Relaxed structures from a DFT study of Ti(CH2)(CH3) adsorbed on N/Ti-terminated TiN(100)

They can include metastable forms and reference structures, such as a clean host or a free molecule. Learned potentials proposed many of the starting structures, and made any amorphous part.

A slab (C2H5N48Ti49), relaxed in rev-vdW-DF2 with the first 48 atoms held:
104
Lattice="10.7848 0 0 -4.148 9.9552 0 0 0 25" pbc="T T F"
N 0.01 0 6
Ti 2.084 0.415 6
N 4.158 0.83 6
Ti 6.232 1.244 6
N 8.306 1.659 6
Ti -0.405 2.074 6
N 1.669 2.489 6
Ti 3.743 2.904 6
N 5.817 3.318 6
Ti 7.891 3.733 6
N -0.82 4.148 6
Ti 1.254 4.563 6
N 3.328 4.978 6
Ti 5.402 5.392 6
N 7.476 5.807 6
Ti -1.234 6.222 6
N 0.84 6.637 6
Ti 2.914 7.052 6
N 4.988 7.466 6
Ti 7.062 7.881 6
N -1.649 8.296 6
Ti 0.425 8.711 6
N 2.499 9.126 6
Ti 4.573 9.54 6
Ti 0.01 0 8.115
N 2.084 0.415 8.115
Ti 4.158 0.83 8.115
N 6.232 1.244 8.115
Ti 8.306 1.659 8.115
N -0.405 2.074 8.115
Ti 1.669 2.489 8.115
N 3.743 2.904 8.115
Ti 5.817 3.318 8.115
N 7.891 3.733 8.115
Ti -0.82 4.148 8.115
N 1.254 4.563 8.115
Ti 3.328 4.978 8.115
N 5.402 5.392 8.115
Ti 7.476 5.807 8.115
N -1.234 6.222 8.115
Ti 0.84 6.637 8.115
N 2.914 7.052 8.115
Ti 4.988 7.466 8.115
N 7.062 7.881 8.115
Ti -1.649 8.296 8.115
N 0.425 8.711 8.115
Ti 2.499 9.126 8.115
N 4.573 9.54 8.115
N 0.01 0 10.242
Ti 2.075 0.386 10.229
N 4.157 0.828 10.242
Ti 6.236 1.242 10.211
N 8.304 1.656 10.241
Ti -0.405 2.062 10.217
N 1.671 2.487 10.239
Ti 3.745 2.903 10.211
N 5.817 3.32 10.24
Ti 7.89 3.741 10.22
N -0.818 4.152 10.239
Ti 1.253 4.568 10.209
N 3.33 4.978 10.238
Ti 5.409 5.417 10.232
Ti -1.253 6.246 10.222
N 0.841 6.638 10.24
Ti 2.936 7.057 10.226
Ti 0.4 8.704 10.22
N 2.498 9.125 10.241
Ti 4.597 9.522 10.235
N 7.477 5.809 10.254
N 4.994 7.47 10.255
Ti 7.064 7.888 10.3
N -1.654 8.294 10.265
Ti 4.154 0.839 12.236
Ti 8.289 1.667 12.233
Ti 1.685 2.506 12.229
Ti 5.804 3.309 12.23
Ti -0.803 4.144 12.227
Ti 3.326 4.96 12.229
Ti 0.855 6.624 12.227
Ti 2.487 9.141 12.228
Ti -0.005 0.111 12.295
Ti 7.499 5.727 12.289
N -1.214 6.197 12.343
N 2.093 0.443 12.357
N 6.23 1.245 12.379
N -0.406 2.095 12.391
N 3.743 2.902 12.382
N 7.892 3.728 12.391
N 1.257 4.562 12.377
N 5.396 5.367 12.367
N 2.896 7.046 12.387
Ti 4.903 7.439 12.357
N 7.059 7.894 12.358
Ti -1.569 8.294 12.411
N 0.439 8.715 12.383
N 4.556 9.56 12.37
Ti 7.01 8.02 14.264
C -1.883 8.044 14.671
C 5.033 7.441 14.786
H 3.994 7.114 14.91
H -0.932 7.742 15.128
H -2.192 9.068 15.087
H 5.099 8.456 15.274
H 5.647 6.721 15.393

A slab (C2H5N48Ti49, net moment 0.8 μB), relaxed in rev-vdW-DF2 with the first 48 atoms held:
104
Lattice="10.7848 0 0 -4.148 9.9552 0 0 0 25" pbc="T T F"
N 0.01 0 6
Ti 2.084 0.415 6
N 4.158 0.83 6
Ti 6.232 1.244 6
N 8.306 1.659 6
Ti -0.405 2.074 6
N 1.669 2.489 6
Ti 3.743 2.904 6
N 5.817 3.318 6
Ti 7.891 3.733 6
N -0.82 4.148 6
Ti 1.254 4.563 6
N 3.328 4.978 6
Ti 5.402 5.392 6
N 7.476 5.807 6
Ti -1.234 6.222 6
N 0.84 6.637 6
Ti 2.914 7.052 6
N 4.988 7.466 6
Ti 7.062 7.881 6
N -1.649 8.296 6
Ti 0.425 8.711 6
N 2.499 9.126 6
Ti 4.573 9.54 6
Ti 0.01 0 8.115
N 2.084 0.415 8.115
Ti 4.158 0.83 8.115
N 6.232 1.244 8.115
Ti 8.306 1.659 8.115
N -0.405 2.074 8.115
Ti 1.669 2.489 8.115
N 3.743 2.904 8.115
Ti 5.817 3.318 8.115
N 7.891 3.733 8.115
Ti -0.82 4.148 8.115
N 1.254 4.563 8.115
Ti 3.328 4.978 8.115
N 5.402 5.392 8.115
Ti 7.476 5.807 8.115
N -1.234 6.222 8.115
Ti 0.84 6.637 8.115
N 2.914 7.052 8.115
Ti 4.988 7.466 8.115
N 7.062 7.881 8.115
Ti -1.649 8.296 8.115
N 0.425 8.711 8.115
Ti 2.499 9.126 8.115
N 4.573 9.54 8.115
N 0.007 0.001 10.235
Ti 2.098 0.406 10.214
Ti 6.225 1.223 10.23
N 8.306 1.661 10.236
Ti -0.402 2.073 10.209
N 1.668 2.493 10.235
Ti 3.745 2.896 10.214
N 5.817 3.316 10.24
Ti 7.888 3.735 10.211
N -0.82 4.149 10.238
Ti 1.253 4.59 10.22
N 3.328 4.981 10.243
Ti 5.396 5.393 10.21
N 7.479 5.808 10.239
Ti -1.21 6.237 10.221
Ti 2.883 7.069 10.245
N 4.983 7.464 10.241
Ti 7.067 7.885 10.212
Ti 4.553 9.534 10.227
N 4.158 0.821 10.256
N 0.841 6.638 10.256
N -1.644 8.298 10.256
Ti 0.443 8.698 10.34
N 2.498 9.124 10.253
Ti 0.006 0.017 12.224
Ti 8.316 1.688 12.222
Ti 1.65 2.496 12.224
Ti 5.828 3.325 12.231
Ti -0.832 4.141 12.229
Ti 3.346 4.969 12.234
Ti 7.473 5.792 12.225
Ti 5.006 7.448 12.227
Ti 4.12 0.9 12.27
N -1.261 6.21 12.344
Ti -1.724 8.295 12.264
Ti 2.582 9.153 12.344
N 2.066 0.427 12.365
N 6.24 1.268 12.37
N -0.406 2.078 12.379
N 3.742 2.907 12.387
N 7.891 3.737 12.383
N 1.26 4.534 12.366
N 5.405 5.391 12.379
Ti 0.847 6.544 12.396
N 2.946 7.034 12.372
N 7.061 7.883 12.383
N 0.429 8.707 12.441
N 4.604 9.549 12.366
Ti 0.673 8.618 14.37
H 3.534 9.745 14.532
C 0.61 6.673 14.651
H -0.318 6.131 14.901
C 2.539 9.417 14.865
H 1.486 6.267 15.191
H 6.202 0.35 15.342
H 2.704 8.64 15.642

A slab (C2H5N48Ti49, net moment 0.8 μB), relaxed in rev-vdW-DF2 with the first 48 atoms held:
104
Lattice="10.7848 0 0 -4.148 9.9552 0 0 0 25" pbc="T T F"
N 0.01 0 6
Ti 2.084 0.415 6
N 4.158 0.83 6
Ti 6.232 1.244 6
N 8.306 1.659 6
Ti -0.405 2.074 6
N 1.669 2.489 6
Ti 3.743 2.904 6
N 5.817 3.318 6
Ti 7.891 3.733 6
N -0.82 4.148 6
Ti 1.254 4.563 6
N 3.328 4.978 6
Ti 5.402 5.392 6
N 7.476 5.807 6
Ti -1.234 6.222 6
N 0.84 6.637 6
Ti 2.914 7.052 6
N 4.988 7.466 6
Ti 7.062 7.881 6
N -1.649 8.296 6
Ti 0.425 8.711 6
N 2.499 9.126 6
Ti 4.573 9.54 6
Ti 0.01 0 8.115
N 2.084 0.415 8.115
Ti 4.158 0.83 8.115
N 6.232 1.244 8.115
Ti 8.306 1.659 8.115
N -0.405 2.074 8.115
Ti 1.669 2.489 8.115
N 3.743 2.904 8.115
Ti 5.817 3.318 8.115
N 7.891 3.733 8.115
Ti -0.82 4.148 8.115
N 1.254 4.563 8.115
Ti 3.328 4.978 8.115
N 5.402 5.392 8.115
Ti 7.476 5.807 8.115
N -1.234 6.222 8.115
Ti 0.84 6.637 8.115
N 2.914 7.052 8.115
Ti 4.988 7.466 8.115
N 7.062 7.881 8.115
Ti -1.649 8.296 8.115
N 0.425 8.711 8.115
Ti 2.499 9.126 8.115
N 4.573 9.54 8.115
Ti 2.087 0.419 10.209
N 4.158 0.827 10.235
Ti 6.228 1.246 10.215
N 8.306 1.659 10.241
Ti -0.406 2.081 10.209
N 1.667 2.486 10.235
Ti 3.745 2.903 10.217
Ti 7.878 3.763 10.231
N -0.822 4.147 10.235
Ti 1.255 4.557 10.213
Ti -1.26 6.211 10.228
N 0.841 6.638 10.24
Ti 2.949 7.053 10.223
Ti 7.037 7.85 10.241
N -1.652 8.296 10.242
Ti 0.434 8.715 10.209
N 2.501 9.125 10.24
Ti 4.575 9.509 10.221
N -4.137 9.952 10.243
N 5.816 3.325 10.256
N 3.333 4.979 10.256
Ti 5.416 5.415 10.341
N 7.473 5.809 10.252
N 4.989 7.464 10.256
Ti 0.021 0.009 12.233
Ti 4.146 0.819 12.229
Ti 8.318 1.655 12.226
Ti 1.668 2.47 12.227
Ti -0.801 4.127 12.223
Ti 0.834 6.647 12.223
Ti -1.64 8.318 12.227
Ti 2.484 9.133 12.232
Ti 5.81 3.237 12.269
Ti 3.257 4.946 12.264
Ti 7.561 5.817 12.345
N 2.885 7.05 12.343
N 2.084 0.413 12.381
N 6.229 1.24 12.389
N -0.404 2.071 12.379
N 3.73 2.883 12.367
N 7.904 3.715 12.367
N 1.255 4.556 12.384
N 5.402 5.395 12.443
N -1.203 6.229 12.367
Ti 4.958 7.553 12.397
N 7.084 7.912 12.371
N 0.425 8.708 12.38
N 4.568 9.572 12.366
Ti 5.596 5.574 14.37
H -2.112 5.599 14.533
C 4.789 7.346 14.649
C 7.626 5.546 14.862
H 3.724 7.49 14.899
H 5.44 8.056 15.192
H 7.497 4.543 15.342
H 7.493 6.332 15.636

A slab (C2H5N48Ti49), relaxed in rev-vdW-DF2 with the first 48 atoms held:
104
Lattice="10.7848 0 0 -4.148 9.9552 0 0 0 25" pbc="T T F"
N 0.01 0 6
Ti 2.084 0.415 6
N 4.158 0.83 6
Ti 6.232 1.244 6
N 8.306 1.659 6
Ti -0.405 2.074 6
N 1.669 2.489 6
Ti 3.743 2.904 6
N 5.817 3.318 6
Ti 7.891 3.733 6
N -0.82 4.148 6
Ti 1.254 4.563 6
N 3.328 4.978 6
Ti 5.402 5.392 6
N 7.476 5.807 6
Ti -1.234 6.222 6
N 0.84 6.637 6
Ti 2.914 7.052 6
N 4.988 7.466 6
Ti 7.062 7.881 6
N -1.649 8.296 6
Ti 0.425 8.711 6
N 2.499 9.126 6
Ti 4.573 9.54 6
Ti 0.01 0 8.115
N 2.084 0.415 8.115
Ti 4.158 0.83 8.115
N 6.232 1.244 8.115
Ti 8.306 1.659 8.115
N -0.405 2.074 8.115
Ti 1.669 2.489 8.115
N 3.743 2.904 8.115
Ti 5.817 3.318 8.115
N 7.891 3.733 8.115
Ti -0.82 4.148 8.115
N 1.254 4.563 8.115
Ti 3.328 4.978 8.115
N 5.402 5.392 8.115
Ti 7.476 5.807 8.115
N -1.234 6.222 8.115
Ti 0.84 6.637 8.115
N 2.914 7.052 8.115
Ti 4.988 7.466 8.115
N 7.062 7.881 8.115
Ti -1.649 8.296 8.115
N 0.425 8.711 8.115
Ti 2.499 9.126 8.115
N 4.573 9.54 8.115
Ti 2.058 0.43 10.235
N 4.155 0.827 10.241
Ti 6.24 1.246 10.22
N 1.669 2.489 10.242
Ti 3.733 2.899 10.217
N 5.82 3.321 10.239
Ti 7.92 3.725 10.222
Ti 1.231 4.543 10.229
N 3.326 4.978 10.239
Ti 5.408 5.393 10.209
N 7.477 5.809 10.24
Ti -1.231 6.196 10.22
N 0.838 6.635 10.242
Ti 2.912 7.053 10.211
N 4.987 7.468 10.238
Ti 7.058 7.904 10.226
N -1.649 8.295 10.241
Ti 0.421 8.713 10.211
N 2.501 9.126 10.24
Ti 4.593 9.556 10.232
N 0.011 0.007 10.255
N 8.308 1.661 10.255
Ti -0.4 2.079 10.301
N -0.82 4.143 10.265
Ti 4.172 0.817 12.233
Ti 5.808 3.333 12.227
Ti 3.338 4.999 12.229
Ti 7.459 5.817 12.227
Ti 0.85 6.637 12.236
Ti 4.973 7.457 12.229
Ti -1.63 8.291 12.228
Ti 2.494 9.11 12.23
Ti 8.224 1.649 12.289
Ti 1.777 2.518 12.295
N 7.86 3.743 12.343
N 2.108 0.407 12.37
N 6.227 1.243 12.391
N -0.392 2.076 12.359
N 3.763 2.911 12.391
Ti -0.853 4.221 12.41
N 1.277 4.583 12.356
N 5.401 5.394 12.377
N -1.236 6.236 12.383
N 2.912 7.051 12.382
N 7.064 7.863 12.387
N 0.426 8.71 12.379
N 4.552 9.524 12.366
Ti 6.654 9.867 12.357
Ti -0.256 2.08 14.264
C -0.968 3.834 14.67
C 10.746 0.034 14.785
H 6.683 8.904 14.914
H 0.094 3.942 15.091
H -1.618 4.587 15.13
H 0.876 0.479 15.272
H 9.847 0.334 15.391
